Relaxed surfaces of Zn9Co8Ir15 (P3m1)

Miller indices refer to the conventional cell with roughly a = 5.4 Å, c = 16.8 Å. A slab's termination, or an adsorbate's site, needn't be the most stable one. Unless it was free, the lattice is the bulk crystal's, which may come from another functional.

A (0001) slab (8 Co, 15 Ir and 9 Zn atoms, net moment 21.9 μB), relaxed in r2SCAN with the first 16 atoms held:
32
Lattice="5.424 0 0 -2.712 4.6973 0 0 0 28.9491" pbc="T T F"
Zn 0 0 5.875
Zn 2.712 0.003 5.871
Zn 1.359 2.347 5.871
Zn 4.065 2.347 5.871
Ir 1.356 0.783 8.07
Ir 4.068 0.783 8.07
Ir 0 3.132 8.058
Ir 2.712 3.132 8.07
Co 0 0 10.106
Co -1.347 2.354 10.104
Co 1.347 2.354 10.104
Co 0 4.687 10.104
Ir 1.358 0.784 12.138
Ir 4.066 0.784 12.138
Ir 0 3.132 12.14
Ir 2.712 3.129 12.138
Zn 0 0 14.288
Zn -1.352 2.351 14.291
Zn 1.352 2.351 14.291
Zn 0 4.693 14.291
Ir 1.366 0.788 16.413
Ir 4.058 0.788 16.413
Ir 2.712 3.121 16.413
Ir 0 3.132 16.48
Zn 0 0 18.497
Co -1.35 2.352 18.511
Co 1.35 2.352 18.511
Co 0 4.691 18.511
Co 0 3.132 20.387
Ir 1.379 0.796 20.522
Ir 4.045 0.796 20.522
Ir 2.712 3.105 20.522

A (0001) slab with N added as an adsorbate (24 Co, 45 Ir, 1 N and 27 Zn atoms, net moment 64.4 μB), relaxed in r2SCAN with the first 48 atoms held:
97
Lattice="0 9.3947 0 -8.136 4.6973 0 0 0 28.9491" pbc="T T F"
Zn 0 0 5.875
Zn -4.065 2.347 5.871
Zn -1.359 2.347 5.871
Zn -5.424 4.701 5.871
Zn -2.712 4.697 5.875
Zn 0 4.701 5.871
Zn -6.777 7.044 5.871
Zn -4.071 7.044 5.871
Zn -1.353 7.044 5.871
Zn -5.424 9.395 5.875
Zn -2.712 9.398 5.871
Zn -6.783 11.742 5.871
Ir -1.356 0.783 8.07
Ir -5.424 3.132 8.058
Ir -2.712 3.132 8.07
Ir 0 3.132 8.058
Ir -6.78 5.48 8.07
Ir -4.068 5.48 8.07
Ir -1.356 5.48 8.07
Ir -5.424 7.829 8.07
Ir -2.712 7.829 8.058
Ir 0 7.829 8.07
Ir -6.78 10.177 8.07
Ir -4.068 10.177 8.07
Co 0 0 10.106
Co -4.077 2.354 10.104
Co -1.347 2.354 10.104
Co -5.424 4.687 10.104
Co -2.712 4.697 10.106
Co 0 4.687 10.104
Co -6.789 7.051 10.104
Co -4.059 7.051 10.104
Co -1.365 7.051 10.104
Co -5.424 9.395 10.106
Co -2.712 9.385 10.104
Co -6.771 11.748 10.104
Ir -1.358 0.784 12.138
Ir -5.424 3.132 12.14
Ir -2.712 3.129 12.138
Ir 0 3.132 12.14
Ir -6.778 5.482 12.138
Ir -4.07 5.482 12.138
Ir -1.354 5.482 12.138
Ir -5.424 7.826 12.138
Ir -2.712 7.829 12.14
Ir 0 7.826 12.138
Ir -6.782 10.179 12.138
Ir -4.066 10.179 12.138
Zn 0 0 14.283
Zn -4.068 2.356 14.289
Zn -1.356 2.356 14.289
Zn -5.418 4.694 14.289
Zn -2.712 4.697 14.291
Zn -0.006 4.694 14.289
Zn -6.784 7.048 14.282
Zn -4.062 7.042 14.289
Zn -1.362 7.042 14.289
Zn -5.424 9.395 14.283
Zn -2.712 9.39 14.282
Zn -6.776 11.746 14.282
Ir -1.37 0.793 16.402
Ir -2.712 3.122 16.43
Ir -6.764 5.488 16.402
Ir -4.076 5.485 16.43
Ir -1.348 5.485 16.43
Ir -5.423 7.811 16.402
Ir -0.001 7.811 16.402
Ir -6.796 10.185 16.402
Ir -4.054 10.188 16.402
Ir -8.132 7.826 16.471
Ir -2.712 7.834 16.471
Ir -5.428 12.524 16.471
Zn 0 0 18.473
Co -1.335 2.357 18.509
Co -5.428 4.675 18.509
Zn -2.712 4.697 18.537
Co -6.768 7.039 18.486
Co -4.05 7.06 18.509
Co -1.374 7.06 18.509
Co -8.132 9.372 18.509
Zn -5.424 9.395 18.473
Co -2.712 9.409 18.486
Co -6.792 11.736 18.486
Co -4.089 11.751 18.509
Co -8.073 7.793 20.373
Co -2.712 7.902 20.373
Co -5.487 12.49 20.373
Ir -1.358 0.798 20.504
Ir -6.766 5.475 20.504
Ir -5.412 7.82 20.504
Ir -0.012 7.82 20.504
Ir -6.794 10.172 20.504
Ir -4.066 10.192 20.504
Ir -2.712 3.042 20.589
Ir -4.145 5.525 20.589
Ir -1.279 5.525 20.589
N -2.712 4.697 21.583

A (0001) slab with O added as an adsorbate (24 Co, 45 Ir, 1 O and 27 Zn atoms, net moment 64.2 μB), relaxed in r2SCAN with the first 48 atoms held:
97
Lattice="0 9.3947 0 -8.136 4.6973 0 0 0 28.9491" pbc="T T F"
Zn 0 0 5.875
Zn -4.065 2.347 5.871
Zn -1.359 2.347 5.871
Zn -5.424 4.701 5.871
Zn -2.712 4.697 5.875
Zn 0 4.701 5.871
Zn -6.777 7.044 5.871
Zn -4.071 7.044 5.871
Zn -1.353 7.044 5.871
Zn -5.424 9.395 5.875
Zn -2.712 9.398 5.871
Zn -6.783 11.742 5.871
Ir -1.356 0.783 8.07
Ir -5.424 3.132 8.058
Ir -2.712 3.132 8.07
Ir 0 3.132 8.058
Ir -6.78 5.48 8.07
Ir -4.068 5.48 8.07
Ir -1.356 5.48 8.07
Ir -5.424 7.829 8.07
Ir -2.712 7.829 8.058
Ir 0 7.829 8.07
Ir -6.78 10.177 8.07
Ir -4.068 10.177 8.07
Co 0 0 10.106
Co -4.077 2.354 10.104
Co -1.347 2.354 10.104
Co -5.424 4.687 10.104
Co -2.712 4.697 10.106
Co 0 4.687 10.104
Co -6.789 7.051 10.104
Co -4.059 7.051 10.104
Co -1.365 7.051 10.104
Co -5.424 9.395 10.106
Co -2.712 9.385 10.104
Co -6.771 11.748 10.104
Ir -1.358 0.784 12.138
Ir -5.424 3.132 12.14
Ir -2.712 3.129 12.138
Ir 0 3.132 12.14
Ir -6.778 5.482 12.138
Ir -4.07 5.482 12.138
Ir -1.354 5.482 12.138
Ir -5.424 7.826 12.138
Ir -2.712 7.829 12.14
Ir 0 7.826 12.138
Ir -6.782 10.179 12.138
Ir -4.066 10.179 12.138
Zn 0 0 14.285
Zn -4.067 2.356 14.288
Zn -1.357 2.356 14.288
Zn -5.418 4.694 14.288
Zn -2.712 4.697 14.292
Zn -0.006 4.694 14.288
Zn -6.785 7.049 14.282
Zn -4.062 7.042 14.288
Zn -1.362 7.042 14.288
Zn -5.424 9.395 14.285
Zn -2.712 9.389 14.282
Zn -6.775 11.746 14.282
Ir -1.372 0.795 16.4
Ir -2.712 3.123 16.433
Ir -6.762 5.488 16.401
Ir -4.075 5.485 16.433
Ir -1.348 5.485 16.433
Ir -5.422 7.809 16.401
Ir -0.002 7.809 16.4
Ir -6.798 10.185 16.4
Ir -4.052 10.189 16.4
Ir -8.133 7.827 16.47
Ir -2.712 7.833 16.47
Ir -5.427 12.524 16.47
Zn 0 0 18.467
Co -4.086 2.365 18.509
Co -1.339 2.365 18.509
Co -5.419 4.674 18.509
Co -0.005 4.674 18.509
Co -6.778 7.045 18.487
Co -4.045 7.053 18.509
Co -1.379 7.053 18.509
Zn -5.424 9.395 18.467
Co -2.712 9.398 18.487
Co -6.783 11.741 18.487
Zn -2.712 4.697 18.556
Co -8.072 7.792 20.376
Co -2.712 7.903 20.376
Co -5.489 12.489 20.376
Ir -1.354 0.811 20.494
Ir -6.758 5.464 20.495
Ir -5.399 7.818 20.495
Ir -0.026 7.817 20.495
Ir -6.803 10.161 20.494
Ir -4.071 10.206 20.495
Ir -2.713 3.021 20.601
Ir -4.165 5.536 20.6
Ir -1.26 5.536 20.601
O -2.712 4.698 21.682
